Relaxed structures: amorphous Ca70Ti25La5

A learned potential made each cell by melting and quenching, and DFT then relaxed it at 0 K.

A cell of the glass, with its volume free (Ca69La4Ti25), relaxed in r2SCAN:
98
Lattice="15.2914 0 0 0 15.2914 0 0 0 15.2914" pbc="T T T"
Ca 1.675 1.092 0.343
Ca 6.902 4.639 0.595
Ca 8.328 8.227 0.636
Ca 11.528 5.897 0.687
Ca 13.778 9.514 0.829
Ti 11.566 12.61 1.188
Ti 8.832 11.936 1.354
Ca 0.708 12.628 1.435
Ca 1.632 6.743 1.739
Ti 9.879 14.451 1.796
Ca 13.167 0.175 1.898
Ca 14.798 3.635 1.912
Ca 4.436 14.182 2.181
Ca 3.928 3.09 2.448
La 7.58 1.604 2.617
Ca 3.679 10.323 2.73
Ca 10.961 2.735 2.895
Ca 11.095 9.273 3.123
Ti 7.816 13.895 3.39
Ca 5.008 6.78 3.505
Ca 7.313 10.08 3.557
Ti 10.099 12.305 3.626
Ca 8.995 5.994 3.755
Ca 1.151 0.538 3.986
Ca 13.469 12.56 4.031
Ca 0.567 9.177 4.193
Ca 13.245 6.079 4.295
Ti 10.568 14.771 4.432
Ca 1.679 4.374 5.033
Ti 8.212 0.738 5.407
Ca 1.886 12.523 5.424
Ca 4.841 0.546 5.559
Ca 5.665 12.353 5.611
Ca 13.134 1.225 5.655
Ca 6.45 3.757 5.662
Ti 8.812 13.325 5.866
Ca 10.158 3.306 6.239
Ti 11.303 12.803 6.267
Ca 13.114 9.733 6.436
Ca 9.442 10.169 6.417
Ca 7.1 7.471 6.706
Ca 3.833 9.177 6.745
Ca 10.944 6.729 7.209
Ca 0.604 7.019 7.327
Ti 10.303 15.258 7.267
Ca 14.226 13.77 7.542
Ti 7.298 14.527 7.715
Ca 1.577 1.605 7.752
Ca 13.591 4.124 7.773
Ti 8.227 1.682 8.046
Ca 3.922 5.255 8.133
Ti 9.615 12.785 8.349
Ca 0.918 10.482 8.66
Ca 3.503 13.57 8.712
Ca 6.778 11.279 8.879
Ca 5.249 1.646 9.15
Ca 8.12 4.882 9.118
Ti 10.623 1.887 9.303
Ca 12.385 11.334 9.498
Ti 11.398 14.366 9.758
Ti 8.9 15.113 9.846
Ca 9.686 8.955 9.931
Ca 13.538 7.627 9.987
Ca 13.9 1.17 10.164
Ca 5.917 7.888 10.334
Ca 0.682 4.395 10.597
Ti 9.447 12.479 10.808
Ca 0.414 13.337 10.979
Ca 11.553 4.545 11.15
Ca 2.173 7.611 11.171
Ca 3.889 10.838 11.46
La 8.076 2.196 11.585
Ca 6.349 13.923 11.615
Ca 4.983 4.521 11.708
Ti 11.305 1.08 11.794
Ca 2.354 1.258 11.754
Ti 12.295 13.77 12.1
Ca 14.501 10.33 12.402
Ti 11.148 11.194 12.405
Ti 9.61 14.603 12.426
Ca 8.389 6.092 12.779
Ca 8.032 10.281 12.85
Ca 11.524 8.107 13.084
Ca 13.674 2.853 13.758
Ca 14.794 6.555 13.759
Ca 3.083 13.497 13.844
La 14.459 14.715 14.015
Ca 5.216 1.652 14.285
Ca 2.429 4.411 14.271
Ca 4.893 7.554 14.317
Ti 12.693 12.209 14.278
Ti 9.859 12.645 14.265
Ti 11.407 14.855 14.465
Ca 9.89 2.491 14.675
Ca 2.014 9.775 14.653
Ti 10.707 10.402 15.136
La 7.668 14.652 15.207
Ca 5.8 11.341 15.262

A cell of the glass, with its volume free (Ca71La6Ti25), relaxed in r2SCAN:
102
Lattice="15.4965 0 0 0 15.4965 0 0 0 15.4965" pbc="T T T"
Ti 12.642 1.159 0.339
Ca 2.526 8.284 0.502
Ca 9.585 12.252 0.617
Ti 12.615 14.072 0.609
Ca 14.348 8.667 0.711
La 5.646 13.469 0.713
Ti 15.122 2.372 0.911
Ca 10.463 8.858 0.854
Ca 0.576 12.431 0.945
Ca 5.635 6.258 0.984
Ti 1.623 0.664 1.311
Ca 9.863 2.229 1.433
Ca 2.841 3.544 2.074
Ti 14.639 15.299 2.066
Ca 6.163 2.242 2.156
Ca 9.158 5.695 2.367
Ca 0.182 5.754 2.444
Ca 8.475 14.855 2.711
Ca 3.653 10.942 2.823
Ca 12.958 11.597 2.846
Ca 7.089 8.963 3.081
Ca 12.791 3.564 3.403
Ca 3.674 14.989 3.399
La 12.121 15.38 3.488
Ca 12.333 7.363 3.684
Ca 3.438 7.181 4.099
La 0.251 1.701 4.254
Ca 0.281 9.511 4.32
Ca 9.874 10.966 4.548
Ca 6.42 12.599 4.719
Ca 0.418 13.528 4.708
Ca 6.397 5.131 4.829
Ca 9.621 2.75 5.179
Ca 6.433 1.11 5.785
Ca 15.132 5.677 5.836
Ca 3.066 3.587 6.001
Ca 9.293 7.442 6.075
Ca 9.562 14.384 6.449
Ca 3.152 11.745 6.59
Ca 12.888 12.74 6.592
Ca 5.893 9.181 6.69
Ca 12.738 9.138 6.824
Ca 12.825 1.171 6.859
Ca 3.122 0.004 7.124
Ca 1.964 7.995 7.337
Ca 11.971 4.784 7.627
Ca 8.187 4.633 8.215
Ca 4.668 5.808 8.362
Ca 6.35 13.385 8.383
Ca 9.403 10.994 8.459
Ca 0.037 3.435 8.634
Ca 0.218 11.175 8.726
Ca 0.05 14.988 8.895
Ca 9.485 1.238 9.195
Ca 6.016 1.693 9.41
Ca 14.488 7.431 9.413
Ca 10.656 7.483 9.796
Ca 11.984 13.893 9.932
Ca 3.532 9.744 10.036
Ca 7.125 8.147 10.13
La 2.763 2.355 10.449
Ca 12.656 10.648 10.647
Ca 3.237 13.681 10.581
Ca 12.993 1.586 10.768
Ti 8.849 13.652 10.768
Ca 2.005 5.939 10.927
Ca 10.087 4.203 11.508
Ca 6.354 4.622 11.47
Ca 13.613 4.865 11.645
Ti 6.558 14.963 11.578
Ca 6.312 11.647 11.663
Ti 10.147 15.456 12.235
Ti 0.437 0.46 12.286
Ti 8.173 1.592 12.326
Ti 0.669 3.012 12.275
La 15.311 13.294 12.366
Ca 0.443 9.192 12.54
Ca 9.449 10.341 12.465
Ti 3.305 0.549 12.669
Ti 5.67 1.644 12.912
Ca 4.618 7.683 12.942
Ti 10.718 13.14 12.863
Ca 12.343 7.883 13.109
Ti 8.135 13.693 13.405
Ti 12.619 15.101 13.547
Ti 5.152 14.263 13.641
Ti 10.971 2.014 13.729
Ti 13.991 2.126 13.703
Ca 8.524 6.941 13.735
Ca 3.194 11.44 13.795
La 3.863 3.926 14.043
Ca 12.933 11.463 14.35
Ca 0.464 5.413 14.394
Ti 1.677 1.758 14.49
Ti 7.25 0.363 14.688
Ca 7.665 3.599 14.673
Ti 2.419 14.602 14.695
Ti 10.183 15.184 14.911
Ti 15.026 15.316 15.039
Ca 6.532 10.028 15.094
Ti 4.325 0.836 15.243
Ca 12.207 4.854 15.385

A cell of the glass, with its volume free (Ca69La4Ti25), relaxed in r2SCAN:
98
Lattice="15.2911 0 0 0 15.2911 0 0 0 15.2911" pbc="T T T"
Ti 5.195 1.394 0.218
Ti 3.019 9.997 0.366
Ca 3.432 6.659 0.485
Ca 9.317 6.122 0.672
Ti 5.137 13.892 0.691
Ti 2.896 0.467 0.798
Ca 9.631 10.364 0.846
Ti 0.497 9.108 0.891
Ca 0.349 2.528 1.287
La 13.573 11.514 1.403
Ti 0.395 14.392 1.44
Ca 12.196 3.694 1.582
Ca 6.134 9.237 1.607
Ca 12.495 7.744 1.661
Ca 10.008 14.309 1.67
Ti 1.27 11.656 1.867
Ti 4.067 11.698 1.941
Ca 8.018 2.429 2.216
Ca 3.879 3.381 2.57
Ti 2.76 13.896 2.557
Ca 6.51 5.941 3.156
Ca 7.248 12.282 3.17
Ca 0.433 5.905 3.332
Ca 5.534 0.163 3.458
Ca 2.801 8.987 3.458
Ca 13.111 0.224 3.564
Ca 9.296 8.556 3.925
Ca 9.918 4.744 4.286
Ca 14.474 9.401 4.264
Ca 1.519 1.083 4.421
Ca 11.236 12.04 4.671
Ca 0.196 12.901 4.885
Ca 3.887 12.479 5.167
Ca 9.833 0.765 5.305
Ca 13.535 3.624 5.377
Ca 3.647 5.81 5.517
Ca 5.906 9.293 5.548
Ca 6.542 2.984 5.9
Ca 12.033 7.186 6.01
Ca 7.368 13.466 6.644
Ca 1.919 9.827 6.887
Ca 7.765 6.381 7.146
Ca 4.02 0.33 7.157
Ca 9.293 10.128 7.345
Ca 1.625 3.386 7.468
Ca 0.152 6.847 7.514
Ca 14.063 0.587 7.603
Ca 10.286 3.583 7.752
Ca 13.481 10.511 7.839
Ca 10.938 13.852 8.407
Ca 4.884 11.223 8.629
Ca 4.28 7.341 8.666
Ca 1.323 13.071 8.862
Ca 7.762 0.912 9.133
Ca 13.618 4.108 9.395
Ca 4.879 3.589 9.466
Ca 10.92 7.041 9.489
La 7.806 12.512 10.34
Ca 7.474 8.728 10.368
Ca 4.569 14.298 10.494
Ca 10.916 10.787 10.619
Ca 1.735 1.261 10.69
Ca 2.24 9.574 10.732
Ca 11.036 1.828 10.867
Ca 1.448 5.376 11.014
Ca 8.234 4.832 11.222
Ca 14.062 7.781 11.255
Ca 13.693 14.602 11.393
Ca 14.534 11.218 11.569
Ti 5.599 10.976 11.87
Ca 4.596 6.359 12.15
Ti 1.507 13.561 12.496
La 6.437 1.684 12.602
Ti 3.407 11.984 12.68
Ca 9.44 14.383 12.814
Ca 14.42 2.701 12.875
Ca 11.765 5.125 12.87
Ti 6.294 13.527 13.109
Ti 7.932 11.264 13.157
Ca 10.816 8.489 13.269
Ti 4.027 9.379 13.359
Ti 3.843 14.954 13.613
Ti 1.434 8.402 13.704
Ca 2.979 3.086 13.803
Ca 7.087 8.193 13.849
Ca 11.732 12.024 13.817
Ti 1.063 10.952 14.062
Ti 1.143 0.174 14.236
Ca 9.731 2.448 14.342
Ti 14.086 9.278 14.253
Ti 14.969 13.243 14.387
Ti 5.351 11.458 14.587
La 6.449 4.195 14.706
Ca 14.962 5.996 14.737
Ca 12.86 0.271 15.012
Ti 7.316 0.045 15.215
Ti 7.708 12.79 15.223
Ti 2.477 13.048 15.21

A cell of the glass, with its volume free (Ca71La6Ti25), relaxed in r2SCAN:
102
Lattice="15.4827 0 0 0 15.4827 0 0 0 15.4827" pbc="T T T"
Ca 7.615 2.377 0.215
Ti 2.706 5.096 0.346
La 2.141 15.473 0.329
Ca 11.477 1.346 0.442
Ti 4.305 7.524 0.383
Ca 8.831 13.765 0.365
Ca 12.477 8.019 0.505
Ca 6.033 10.707 0.721
Ti 13.758 11.334 0.698
Ti 15.15 13.802 0.953
Ti 1.86 7.405 1.248
La 3.634 2.717 1.36
Ti 0.539 3.767 1.431
Ca 6.865 5.884 1.626
Ti 0.545 9.849 1.803
Ca 5.551 14.859 1.762
Ca 9.952 10.568 1.875
Ca 2.849 12.34 1.889
Ca 12.878 4.343 2.016
Ti 3.344 9.275 2.302
Ca 14.553 1.013 2.873
Ca 12.048 13.57 2.931
La 15.17 6.73 2.989
Ca 9.452 3.776 3.273
Ca 8.865 0.316 3.543
Ca 3.62 6.119 3.641
Ca 10.228 7.24 3.716
Ca 6.659 8.854 3.932
Ca 13.187 9.625 3.932
Ca 0.014 12.51 3.902
Ca 7.513 12.526 3.916
Ca 5.736 2.361 4.167
Ca 2.515 15.41 4.176
Ca 1.013 3.469 4.803
Ca 1.328 9.247 5.142
Ca 4.191 11.463 5.067
Ca 11.739 1.927 5.416
Ca 12.986 5.524 5.532
Ca 7.205 5.375 5.597
Ca 10.115 10.59 5.627
Ca 14.42 15.168 6.427
Ca 5.742 14.778 6.488
Ca 10.208 14.023 6.656
Ca 3.994 4.068 7.127
Ca 4.687 7.931 7.09
Ca 8.208 2.018 7.192
Ca 0.918 6.387 7.326
Ca 13.381 11.811 7.261
Ca 1.685 12.68 7.404
Ca 8.762 7.884 7.501
Ca 6.961 11.351 7.721
Ca 12.422 8.257 7.81
Ca 2.364 0.778 7.888
Ca 14.363 3.104 7.946
Ca 10.629 4.577 8.271
Ca 11.473 0.865 9.343
Ca 6.654 5.313 9.512
Ca 0.017 9.577 9.562
Ca 3.588 10.334 9.662
Ca 5.465 1.797 9.847
Ca 10.199 10.795 9.778
Ca 8.275 14.496 9.875
Ca 14.926 0.327 10.141
Ca 4.677 13.644 10.053
Ca 1.74 3.575 10.234
Ca 14.06 5.936 10.219
Ca 7.04 8.798 10.565
Ca 3.042 6.858 10.657
Ca 12.795 12.998 10.894
Ca 1.023 12.849 11.059
Ca 10.191 6.676 11.32
Ca 8.61 2.853 11.712
La 12.43 3.197 12.094
Ca 2.657 0.57 12.179
La 12.948 9.016 12.244
Ti 0.247 7.526 12.569
Ca 7.507 11.981 12.568
Ti 1.162 10.11 12.74
Ti 15.288 1.957 12.758
Ti 0.44 4.89 12.923
La 10.435 15.127 12.906
Ti 13.246 0.186 12.967
Ca 4.638 9.253 13.073
Ca 4.105 3.683 13.177
Ca 6.231 0.01 13.299
Ca 6.501 6.009 13.354
Ti 13.519 6.126 13.376
Ti 14.265 11.719 13.495
Ca 3.595 12.635 13.679
Ti 0.056 14.41 13.725
Ti 2.486 6.857 13.932
Ca 11.087 11.509 13.952
Ca 8.72 8.646 14.343
Ti 1.341 2.983 14.622
Ti 14.202 3.648 14.695
Ca 10.337 5.05 14.807
Ti 15.156 9.215 14.771
Ti 13.044 13.899 15.014
Ti 0.808 11.651 15.062
Ti 14.65 0.942 15.237
Ti 0.01 6.118 15.235
Ti 2.365 9.41 15.166

A cell of the glass, with its volume free (Ca69La4Ti25), relaxed in r2SCAN:
98
Lattice="15.2883 0 0 0 15.2883 0 0 0 15.2883" pbc="T T T"
Ca 11.712 2.227 0.002
Ca 14.489 13.844 0.43
Ca 9.219 10.59 0.64
Ca 12.458 8.662 0.923
Ca 14.883 5.747 0.97
Ca 6.155 4.646 1.136
Ca 8.536 1.975 1.629
Ca 0.858 9.405 1.609
Ca 6.709 14.002 1.748
Ca 3.568 7.094 1.755
Ca 14.805 2.239 1.855
Ca 2.642 0.181 2.077
Ca 10.806 14.149 2.059
Ca 11.189 5.407 2.406
Ca 4.777 10.576 2.362
Ca 7.66 7.601 2.789
Ca 13.081 11.381 3.101
Ca 2.108 4.217 3.672
Ca 5.312 2.079 3.92
Ca 1.479 12.176 4.11
Ca 11.495 2.123 4.222
Ca 8.404 11.623 4.187
Ca 14.29 6.951 4.284
Ca 14.148 14.859 4.278
Ca 10.742 8.693 4.539
Ca 8.357 4.218 4.751
Ca 4.899 13.577 4.959
Ca 5.102 5.838 5.23
Ca 8.535 0.123 5.263
Ca 2.229 8.39 5.317
Ca 2.114 0.668 5.898
Ca 14.596 3.278 5.912
Ca 5.967 9.465 5.863
Ca 11.35 13 6.102
Ca 11.621 5.623 6.488
Ca 13.816 9.904 6.521
Ca 8.318 7.036 7.366
Ca 3.25 11.313 7.524
Ca 5.829 1.148 7.625
Ca 2.73 3.97 7.579
Ca 15.161 13.336 7.634
Ca 12.522 0.77 7.814
Ca 7.021 12.707 7.815
Ca 9.766 10.104 7.921
Ca 9.41 3.016 8.18
Ca 15.26 6.565 8.18
Ca 6.131 4.723 8.787
La 3.759 7.655 8.904
Ti 12.281 7.892 8.955
Ca 3.138 14.414 9.237
Ca 13.009 4.162 9.504
Ca 0.556 9.852 9.538
Ca 9.66 14.531 9.593
Ca 0.403 1.653 9.662
Ti 10.14 6 9.819
Ca 12.362 11.802 9.78
La 6.356 9.618 9.855
Ti 10.468 8.524 10.658
Ti 7.949 7.29 10.774
Ca 3.944 2.277 10.895
Ca 7.351 1.717 11.076
Ca 6.077 13.74 11.273
La 2.134 5.229 11.421
Ti 5.353 6.321 11.443
Ti 12.351 6.66 11.405
Ti 13.144 9.141 11.395
Ca 3.437 11.228 11.423
Ti 7.754 4.759 11.468
Ca 0.207 13.073 11.521
Ti 0.008 7.399 11.551
Ca 9.068 11.337 11.668
Ti 2.943 8.094 11.899
Ca 12.76 0.123 11.958
Ca 10.592 3.174 12.025
Ti 9.764 6.163 12.605
Ti 5.488 8.852 12.666
Ti 5.507 4.127 12.997
Ca 14.339 4.062 13.029
Ti 8.164 8.658 13.21
Ti 11.081 8.466 13.257
Ca 1.35 0.796 13.393
La 0.102 9.928 13.499
Ti 13.807 7.308 13.583
Ca 12.129 11.74 13.656
Ti 7.757 3.291 13.842
Ti 7.095 6.15 13.831
Ti 4.248 6.716 13.847
Ca 9.097 14.787 13.783
Ti 1.484 7.255 14.019
Ca 6.234 11.559 14.182
Ti 3.434 9.26 14.347
Ca 5.276 0.915 14.354
Ti 11.729 5.958 14.418
Ca 2.75 12.645 14.94
Ca 2.679 3.821 15.037
Ti 9.375 4.74 15
Ti 9.379 7.326 15.118
Ti 6.169 8.428 15.167

A cell of the glass, with its volume free (Ca71La6Ti25), relaxed in r2SCAN:
102
Lattice="15.532 0 0 0 15.532 0 0 0 15.532" pbc="T T T"
Ca 13.438 11.71 0.005
Ca 9.31 8.375 0.207
Ca 11.435 15.06 0.435
Ca 15.328 8.02 0.881
Ca 9.496 11.929 0.973
Ca 7.931 5.161 1.498
Ca 2.891 5.763 1.65
La 7.047 14.438 1.675
Ca 13.508 2.121 1.9
Ca 11.767 5.734 1.857
Ca 1.811 2.106 2.051
Ca 3.259 9.858 2.276
Ca 3.432 14.087 2.288
La 11.971 9.524 2.393
Ca 9.67 2.118 2.532
Ca 5.374 2.656 2.476
Ca 6.959 10.156 2.938
Ti 12.104 12.83 3.129
La 15.27 14.422 3.096
Ca 15.118 10.777 3.219
Ti 9.804 14.574 3.306
Ca 15.192 5.053 3.398
Ca 5.505 6.556 4.089
Ti 12.184 15.44 4.125
Ti 10.118 11.011 4.262
Ca 9.308 7.677 4.388
Ti 8.207 12.828 4.471
Ca 6.916 0.64 4.852
Ca 11.998 3.72 5
Ca 13.182 7.72 5.102
Ca 1.653 7.819 5.098
Ca 1.91 12.172 5.231
Ti 12.598 11.19 5.252
Ti 13.817 13.364 5.314
Ca 2.684 4.114 5.441
La 5.421 13.004 5.405
Ca 14.998 1.72 5.548
Ti 10.917 13.459 5.497
Ca 3.084 0.38 5.584
Ca 8.423 4.013 5.559
Ti 10.074 0.547 5.737
Ti 8.08 10.502 6.071
Ca 4.718 9.641 6.296
Ti 10.855 9.745 6.72
Ti 8.169 14.252 6.812
Ti 12.629 15.27 6.841
Ca 15.014 10.26 7.154
Ca 5.612 2.872 7.447
Ca 14.879 5.425 7.475
Ca 6.949 7.051 7.584
Ti 9.8 12.098 7.557
Ca 10.706 6.462 7.658
Ca 0.237 14.357 7.73
Ti 12.67 12.643 7.842
Ti 8.389 1.022 8.025
Ti 6.996 12.185 8.13
Ti 5.971 14.9 8.15
Ca 11.772 2.423 8.251
Ti 10.544 14.747 8.328
Ti 8.766 9.874 8.523
Ca 3.247 12.345 8.727
Ca 3.193 0.751 9.261
La 15.431 2.222 9.264
Ca 3.02 4.774 9.352
Ti 11.225 10.656 9.369
Ca 1.964 8.473 9.491
Ti 13.139 15.015 9.506
Ca 8.41 4.186 9.647
Ti 8.11 14.388 9.58
Ca 13.27 8.207 9.68
Ca 5.778 9.79 9.801
Ti 8.924 11.886 10.261
Ti 11.404 13.086 10.268
Ca 14.54 11.822 10.391
Ca 9.545 7.867 10.875
Ca 11.874 4.727 11.007
Ca 6.308 1.538 11.15
Ca 10.328 0.923 11.249
Ca 15.361 5.546 11.347
Ca 5.6 13.321 11.377
Ca 5.647 6.54 11.451
Ca 1.377 14.332 11.776
Ca 13.892 1.93 12.354
Ca 2.165 2.676 12.529
Ca 3.435 10.409 12.626
Ca 11.26 10.658 12.715
Ca 13.081 14.057 12.815
Ca 15.221 9.381 12.893
Ca 7.471 10.045 12.94
Ca 8.837 13.711 13.225
Ca 8.609 5.299 13.396
Ca 2.445 6.813 13.489
Ca 12.389 7.114 13.853
Ca 4.251 0.036 14.517
Ca 5.061 4.051 14.45
Ca 11.339 3.246 14.617
Ca 7.937 1.58 14.753
Ca 15.178 4.457 15.005
Ca 0.114 0.104 15.082
Ca 1.529 12.149 15.284
Ca 5.591 7.9 15.361
La 5.65 12.098 15.406
